Relaxed structures from a DFT study of the etch step (*Si)SiCl3 + H(g) → *Si• + SiHCl3(g) (H• breaking the last Si-Si back bond) on Si(111), with one H on each top Si atom

They can include metastable forms and reference structures, such as a clean host or a free molecule. Learned potentials proposed many of the starting structures, and made any amorphous part.

A slab (Cl3H18Si55, net moment 1 μB), relaxed in r2SCAN+rVV10 with the first 27 atoms held:
76
Lattice="11.531 0 0 -5.7655 9.9861 0 0 0 27.5" pbc="T T F"
H 1.922 1.11 6
H 5.765 1.11 6
H 9.609 1.11 6
H 0 4.438 6
H 3.844 4.438 6
H 7.687 4.438 6
H -1.922 7.767 6
H 1.922 7.767 6
H 5.766 7.767 6
Si 1.922 1.11 7.496
Si 5.765 1.11 7.496
Si 9.609 1.11 7.496
Si 0 4.438 7.496
Si 3.844 4.438 7.496
Si 7.687 4.438 7.496
Si -1.922 7.767 7.496
Si 1.922 7.767 7.496
Si 5.766 7.767 7.496
Si 0 0 8.28
Si 3.844 0 8.28
Si 7.687 0 8.28
Si -1.922 3.329 8.28
Si 1.922 3.329 8.28
Si 5.766 3.329 8.28
Si -3.844 6.657 8.28
Si 0 6.657 8.28
Si 3.844 6.657 8.28
Si 3.844 0.006 10.624
Si 7.691 0.002 10.629
Si 11.528 0.002 10.629
Si 1.923 3.329 10.636
Si 5.766 3.329 10.636
Si 9.61 3.325 10.629
Si 0.006 6.654 10.624
Si 3.844 6.657 10.636
Si 7.683 6.654 10.624
Si 0.001 2.219 11.424
Si 3.845 2.221 11.432
Si 7.688 2.219 11.424
Si -1.921 5.549 11.391
Si 1.925 5.546 11.432
Si 5.764 5.546 11.432
Si -3.841 8.875 11.391
Si -0.001 8.875 11.391
Si 3.845 8.876 11.424
Si -1.921 5.554 13.729
Si -3.837 8.873 13.729
Si -0.005 8.873 13.729
Si 0.001 2.219 13.779
Si 3.845 2.205 13.795
Si 7.689 2.218 13.779
Si 1.911 5.554 13.795
Si 5.779 5.554 13.795
Si 3.845 8.876 13.779
Si 1.916 1.086 14.53
Si 5.775 1.086 14.53
Si 9.611 1.109 14.54
Si -0.022 4.443 14.53
Si 3.845 4.438 14.542
Si 7.713 4.442 14.53
Si -1.92 7.766 14.504
Si 1.908 7.784 14.53
Si 5.783 7.784 14.529
H 1.909 1.01 16.019
H 5.782 1.01 16.019
H 9.612 1.108 16.035
H -0.09 4.474 16.019
H 7.782 4.474 16.019
H -1.92 7.766 15.999
H 1.847 7.827 16.019
H 5.845 7.828 16.019
Si 3.845 4.436 16.884
Cl 2.198 3.484 17.645
Cl 5.493 3.486 17.647
Cl 3.845 6.337 17.649
H 3.81 4.461 20.231

A slab (Cl3H18Si55, net moment 1 μB), relaxed in r2SCAN+rVV10 with the first 27 atoms held:
76
Lattice="11.531 0 0 -5.7655 9.9861 0 0 0 27.5" pbc="T T F"
H 1.922 1.11 6
H 5.765 1.11 6
H 9.609 1.11 6
H 0 4.438 6
H 3.844 4.438 6
H 7.687 4.438 6
H -1.922 7.767 6
H 1.922 7.767 6
H 5.766 7.767 6
Si 1.922 1.11 7.496
Si 5.765 1.11 7.496
Si 9.609 1.11 7.496
Si 0 4.438 7.496
Si 3.844 4.438 7.496
Si 7.687 4.438 7.496
Si -1.922 7.767 7.496
Si 1.922 7.767 7.496
Si 5.766 7.767 7.496
Si 0 0 8.28
Si 3.844 0 8.28
Si 7.687 0 8.28
Si -1.922 3.329 8.28
Si 1.922 3.329 8.28
Si 5.766 3.329 8.28
Si -3.844 6.657 8.28
Si 0 6.657 8.28
Si 3.844 6.657 8.28
Si 0.001 -0.001 10.624
Si 3.845 0.005 10.629
Si 7.687 -0.001 10.624
Si -1.921 3.329 10.624
Si 1.926 3.33 10.635
Si 5.763 3.33 10.635
Si 0.005 6.654 10.629
Si 3.844 6.653 10.635
Si 7.682 6.655 10.629
Si 0 2.218 11.405
Si 3.845 2.222 11.439
Si 7.689 2.218 11.406
Si -1.922 5.55 11.402
Si 1.925 5.545 11.439
Si 5.764 5.546 11.44
Si -3.841 8.876 11.403
Si -0.001 8.875 11.403
Si 3.844 8.876 11.406
Si -1.921 5.551 13.744
Si -3.839 8.874 13.746
Si -0.001 8.873 13.747
Si -0.002 2.216 13.75
Si 3.846 2.208 13.805
Si 7.693 2.216 13.751
Si 1.914 5.551 13.806
Si 5.776 5.552 13.806
Si 3.844 8.879 13.751
Si 1.906 1.098 14.528
Si 5.787 1.096 14.528
Si 9.611 1.108 14.519
Si -0.02 4.427 14.526
Si 7.709 4.427 14.528
Si -1.92 7.766 14.519
Si 1.922 7.786 14.529
Si 5.769 7.788 14.528
Si 3.845 4.437 14.568
H 1.856 1.063 16.018
H 5.84 1.059 16.018
H 9.612 1.108 16.014
H -0.084 4.401 16.016
H 7.769 4.401 16.018
H -1.92 7.764 16.014
H 1.918 7.846 16.02
H 5.775 7.853 16.017
Si 3.848 4.432 16.933
Cl 3.853 2.531 17.699
Cl 2.207 5.374 17.717
Cl 5.493 5.38 17.705
H 4.09 4.213 20.275

A slab (Cl3H18Si55, net moment 1 μB), relaxed in r2SCAN+rVV10 with the first 27 atoms held:
76
Lattice="11.531 0 0 -5.7655 9.9861 0 0 0 27.5" pbc="T T F"
H 1.922 1.11 6
H 5.765 1.11 6
H 9.609 1.11 6
H 0 4.438 6
H 3.844 4.438 6
H 7.687 4.438 6
H -1.922 7.767 6
H 1.922 7.767 6
H 5.766 7.767 6
Si 1.922 1.11 7.496
Si 5.765 1.11 7.496
Si 9.609 1.11 7.496
Si 0 4.438 7.496
Si 3.844 4.438 7.496
Si 7.687 4.438 7.496
Si -1.922 7.767 7.496
Si 1.922 7.767 7.496
Si 5.766 7.767 7.496
Si 0 0 8.28
Si 3.844 0 8.28
Si 7.687 0 8.28
Si -1.922 3.329 8.28
Si 1.922 3.329 8.28
Si 5.766 3.329 8.28
Si -3.844 6.657 8.28
Si 0 6.657 8.28
Si 3.844 6.657 8.28
Si 3.844 0.006 10.624
Si 7.691 0.002 10.629
Si 11.528 0.002 10.629
Si 1.923 3.329 10.636
Si 5.766 3.328 10.636
Si 9.61 3.325 10.629
Si 0.006 6.654 10.624
Si 3.844 6.657 10.636
Si 7.683 6.654 10.624
Si 0.001 2.219 11.424
Si 3.845 2.221 11.433
Si 7.688 2.219 11.425
Si -1.92 5.549 11.391
Si 1.925 5.546 11.432
Si 5.764 5.546 11.432
Si -3.841 8.875 11.391
Si -0.001 8.875 11.391
Si 3.845 8.875 11.424
Si -1.92 5.554 13.728
Si -3.836 8.872 13.728
Si -0.005 8.872 13.728
Si 0.001 2.218 13.779
Si 3.845 2.205 13.796
Si 7.689 2.218 13.78
Si 1.911 5.554 13.796
Si 5.779 5.553 13.795
Si 3.845 8.876 13.779
Si 1.916 1.086 14.529
Si 5.775 1.085 14.53
Si 9.611 1.108 14.54
Si -0.022 4.442 14.529
Si 3.845 4.437 14.545
Si 7.713 4.442 14.529
Si -1.92 7.766 14.503
Si 1.908 7.784 14.53
Si 5.784 7.783 14.529
H 1.908 1.009 16.018
H 5.783 1.007 16.018
H 9.611 1.108 16.035
H -0.091 4.473 16.019
H 7.785 4.475 16.018
H -1.92 7.766 15.998
H 1.846 7.829 16.019
H 5.846 7.828 16.018
Si 3.848 4.436 16.888
Cl 5.497 3.486 17.648
Cl 2.204 3.483 17.655
Cl 3.848 6.336 17.655
H 3.937 4.444 20.47
